Relaxed structures: F-43m DyNiSb(100) on Pm-3m SrZrO3(100)

4 cells of DyNiSb(100) on 5 of SrZrO3(100), with [01-1] along [012]; the film is strained by +4.0% and +4.0% in the plane and −1.6% along its normal. The learned potential PET-MAD placed the film on the substrate, for up to three pairs of terminations. DFT then relaxed up to 6 Å on each side of the interface, with the rest of the substrate held and the rest of the film rigid, and the same atoms of each slab alone.

The interface (28 Dy, 28 Ni, 75 O, 28 Sb, 25 Sr and 25 Zr atoms), relaxed in r2SCAN+rVV10:
209
Lattice="4.1398 8.2797 0 -8.2797 4.1398 0 0 0 56" pbc="T T F"
O -2.088 2.053 7.494
O -6.228 6.193 7.494
O -2.088 6.193 7.494
O 2.052 6.193 7.494
O -2.088 10.333 7.494
Sr -8.268 4.151 7.805
Sr -4.128 4.151 7.805
Sr 0.012 4.151 7.805
Sr -4.128 8.29 7.805
Sr 0.012 8.29 7.805
Zr -2.071 2.069 9.519
Zr -6.21 6.209 9.519
Zr -2.071 6.209 9.519
Zr 2.069 6.209 9.519
Zr -2.071 10.349 9.519
O -0.002 2.063 9.576
O -6.213 4.137 9.576
O -2.073 4.137 9.576
O 2.067 4.137 9.576
O -4.142 6.203 9.576
O -0.003 6.203 9.576
O -2.073 8.277 9.576
O 2.067 8.277 9.576
O -4.142 10.342 9.576
O -0.002 10.342 9.576
O -2.07 2.069 11.651
Sr -4.14 4.137 11.712
Sr 0 4.137 11.712
O -6.21 6.209 11.651
O -2.07 6.209 11.651
O 2.069 6.209 11.651
Sr -4.14 8.277 11.712
Sr 0 8.277 11.712
O -2.07 10.348 11.651
Sr -4.14 12.417 11.712
O -4.14 2.07 13.707
Zr -2.07 2.07 13.707
O 0 2.07 13.707
O -6.21 4.14 13.707
O -2.07 4.14 13.707
O 2.07 4.14 13.707
Zr -6.21 6.21 13.707
O -4.14 6.21 13.707
Zr -2.07 6.21 13.707
O 0 6.21 13.707
Zr 2.07 6.21 13.707
O -2.07 8.28 13.707
O 2.07 8.28 13.707
O -4.14 10.35 13.707
Zr -2.07 10.35 13.707
Sr 0 0 15.777
O -2.07 2.07 15.777
Sr -4.14 4.14 15.777
Sr 0 4.14 15.777
O -6.21 6.21 15.777
O -2.07 6.21 15.777
O 2.07 6.21 15.777
Sr -4.14 8.28 15.777
Sr 0 8.28 15.777
O -2.07 10.35 15.777
O -4.14 2.07 17.846
Zr -2.07 2.07 17.846
O 0 2.07 17.846
O -6.21 4.14 17.846
O -2.07 4.14 17.846
O 2.07 4.14 17.846
Zr -6.21 6.21 17.846
O -4.14 6.21 17.846
Zr -2.07 6.21 17.846
O 0 6.21 17.846
Zr 2.07 6.21 17.846
O -2.07 8.28 17.846
O 2.07 8.28 17.846
O -4.14 10.35 17.846
Zr -2.07 10.35 17.846
Sr 0 0 19.916
O -2.07 2.07 19.916
Sr -4.14 4.14 19.916
Sr 0 4.14 19.916
O -6.21 6.21 19.916
O -2.07 6.21 19.916
O 2.07 6.21 19.916
Sr -4.14 8.28 19.916
Sr 0 8.28 19.916
O -2.07 10.35 19.916
O -5.998 4.119 21.756
O -2.282 4.161 21.757
O -4.141 10.287 21.794
O -0.004 2.079 21.925
O 0.01 6.248 21.866
Zr -2.097 2.083 21.955
Zr -6.193 6.194 21.958
Zr -2.058 6.197 22.006
Zr 2.077 6.209 21.98
O 2.157 8.297 22.036
Zr -2.092 10.365 22.001
O 1.981 4.121 22.054
O -4.126 6.362 22.133
O -0.02 10.191 22.128
O -2.068 8.278 22.23
Sr -4.144 4.147 23.871
Sr 0.07 4.062 23.949
Sr -0.113 0.06 23.976
O -1.96 2.559 23.964
O -6.341 5.711 23.963
O 2.198 6.223 24.045
O -1.691 5.854 24.098
Sr -0.108 8.17 24.103
Sr -4.073 8.421 24.096
O -2.484 10.691 24.091
O -4.199 2.109 25.496
O -4.109 6.188 25.509
O 2.06 4.145 25.551
O 2.011 8.281 25.568
O -0.017 2.067 25.728
O -2.078 8.281 25.734
Zr -2.139 1.998 25.864
Zr -6.17 6.288 25.856
Zr -2.167 6.072 26.106
Zr 2.07 6.209 26.092
Zr -1.998 10.498 26.103
O 0.03 6.377 26.532
O -4.18 10.178 26.549
O -2.126 4.008 26.604
O -6.183 4.275 26.595
Ni -2.077 8.286 27.642
Ni -0.006 2.076 27.68
Dy -2.111 3.404 28.829
Dy -6.182 4.889 28.825
Dy 0.049 7.087 28.758
Dy -4.202 9.486 28.774
Sb 1.162 3.991 28.909
Sb 2.97 8.439 28.91
Sb -3.136 6.37 29.02
Sb -1.017 10.205 29.016
Ni -1.016 5.215 30.48
Ni -5.185 7.246 30.483
Ni 1.035 9.333 30.464
Ni -3.131 11.364 30.483
Sb -2.086 3.113 31.982
Dy 1.03 4.147 32.014
Sb -6.201 5.187 31.982
Sb 0.02 7.265 31.972
Dy 3.101 8.293 32.014
Sb -4.168 9.313 31.978
Dy -1.057 10.354 32.049
Dy -3.089 6.225 32.051
Ni -0.004 2.08 33.552
Ni -4.143 4.15 33.552
Ni 2.066 6.22 33.552
Ni -2.073 8.29 33.552
Dy -2.074 3.115 35.101
Sb 1.031 4.15 35.101
Dy -6.213 5.185 35.101
Sb -3.108 6.22 35.101
Dy -0.004 7.255 35.101
Sb 3.101 8.29 35.101
Dy -4.143 9.325 35.101
Sb -1.038 10.36 35.101
Ni -1.038 5.185 36.65
Ni -5.178 7.255 36.65
Ni 1.031 9.325 36.65
Ni -3.108 11.395 36.65
Sb -2.074 3.115 38.199
Dy 1.031 4.15 38.199
Sb -6.213 5.185 38.199
Dy -3.108 6.22 38.199
Sb -0.004 7.255 38.199
Dy 3.101 8.29 38.199
Sb -4.143 9.325 38.199
Dy -1.038 10.36 38.199
Ni -0.004 2.08 39.748
Ni -4.143 4.15 39.748
Ni 2.066 6.22 39.748
Ni -2.073 8.29 39.748
Dy -2.074 3.115 41.297
Sb 1.031 4.15 41.297
Dy -6.213 5.185 41.297
Sb -3.108 6.22 41.297
Dy -0.004 7.255 41.297
Sb 3.101 8.29 41.297
Dy -4.143 9.325 41.297
Sb -1.038 10.36 41.297
Ni -1.038 5.185 42.845
Ni -5.178 7.255 42.845
Ni 1.031 9.325 42.845
Ni -3.108 11.395 42.845
Sb -2.065 3.126 44.392
Dy 1.042 4.147 44.4
Sb -6.214 5.174 44.393
Dy -3.114 6.227 44.4
Sb -0.004 7.244 44.393
Dy 3.095 8.297 44.4
Sb -4.135 9.336 44.392
Dy -1.028 10.356 44.4
Ni -0.001 2.084 45.935
Ni -4.141 4.153 45.934
Ni 2.068 6.223 45.934
Ni -2.071 8.293 45.935
Dy -2.023 3.212 47.465
Sb 1.045 4.152 47.542
Dy -6.253 5.1 47.469
Sb -3.112 6.23 47.543
Dy -0.043 7.17 47.469
Sb 3.098 8.3 47.543
Dy -4.093 9.422 47.465
Sb -1.025 10.362 47.542
Ni -5.176 7.258 48.488
Ni 1.033 9.328 48.488

The strained slab of F-43m DyNiSb(100) alone (28 Dy, 28 Ni and 28 Sb atoms), relaxed in r2SCAN+rVV10:
84
Lattice="4.1398 8.2797 0 -8.2797 4.1398 0 0 0 33.6" pbc="T T F"
Ni 0.001 2.084 6.606
Ni -2.069 8.294 6.606
Dy -2.156 3.163 7.549
Sb 1.038 4.161 7.468
Dy -6.125 5.148 7.548
Sb -3.108 6.219 7.468
Dy 0.085 7.218 7.548
Sb 3.102 8.288 7.468
Dy -4.226 9.373 7.549
Sb -1.032 10.371 7.468
Ni -1.034 5.189 9.094
Ni -5.173 7.259 9.094
Ni 1.037 9.329 9.094
Ni -3.104 11.399 9.094
Sb -2.076 3.124 10.609
Dy 1.031 4.144 10.599
Sb -6.2 5.186 10.609
Dy -3.098 6.237 10.599
Sb 0.009 7.256 10.609
Dy 3.112 8.306 10.599
Sb -4.146 9.334 10.609
Dy -1.039 10.353 10.599
Ni 0.003 2.085 12.152
Ni -4.137 4.155 12.152
Ni 2.073 6.225 12.152
Ni -2.067 8.295 12.152
Dy -2.067 3.12 13.7
Sb 1.038 4.155 13.7
Dy -6.206 5.19 13.7
Sb -3.102 6.225 13.7
Dy 0.003 7.26 13.7
Sb 3.108 8.294 13.7
Dy -4.137 9.33 13.7
Sb -1.032 10.364 13.7
Ni -1.032 5.19 15.249
Ni -5.171 7.26 15.249
Ni 1.038 9.329 15.249
Ni -3.102 11.399 15.249
Sb -2.067 3.12 16.798
Dy 1.038 4.155 16.798
Sb -6.206 5.19 16.798
Dy -3.102 6.225 16.798
Sb 0.003 7.26 16.798
Dy 3.108 8.294 16.798
Sb -4.137 9.33 16.798
Dy -1.032 10.364 16.798
Ni 0.003 2.085 18.347
Ni -4.137 4.155 18.347
Ni 2.073 6.225 18.347
Ni -2.067 8.295 18.347
Dy -2.067 3.12 19.896
Sb 1.038 4.155 19.896
Dy -6.206 5.19 19.896
Sb -3.102 6.225 19.896
Dy 0.003 7.26 19.896
Sb 3.108 8.294 19.896
Dy -4.137 9.33 19.896
Sb -1.032 10.364 19.896
Ni -1.032 5.19 21.445
Ni -5.171 7.26 21.445
Ni 1.038 9.329 21.445
Ni -3.102 11.399 21.445
Sb -2.058 3.131 22.991
Dy 1.049 4.152 23
Sb -6.207 5.179 22.992
Dy -3.107 6.232 23
Sb 0.002 7.249 22.992
Dy 3.102 8.302 23
Sb -4.128 9.341 22.991
Dy -1.021 10.361 23
Ni 0.006 2.088 24.535
Ni -4.134 4.158 24.533
Ni 2.075 6.228 24.533
Ni -2.064 8.298 24.535
Dy -2.016 3.217 26.064
Sb 1.052 4.157 26.141
Dy -6.246 5.105 26.068
Sb -3.105 6.235 26.142
Dy -0.036 7.175 26.068
Sb 3.105 8.305 26.142
Dy -4.086 9.427 26.064
Sb -1.018 10.367 26.141
Ni -5.17 7.263 27.087
Ni 1.04 9.333 27.087
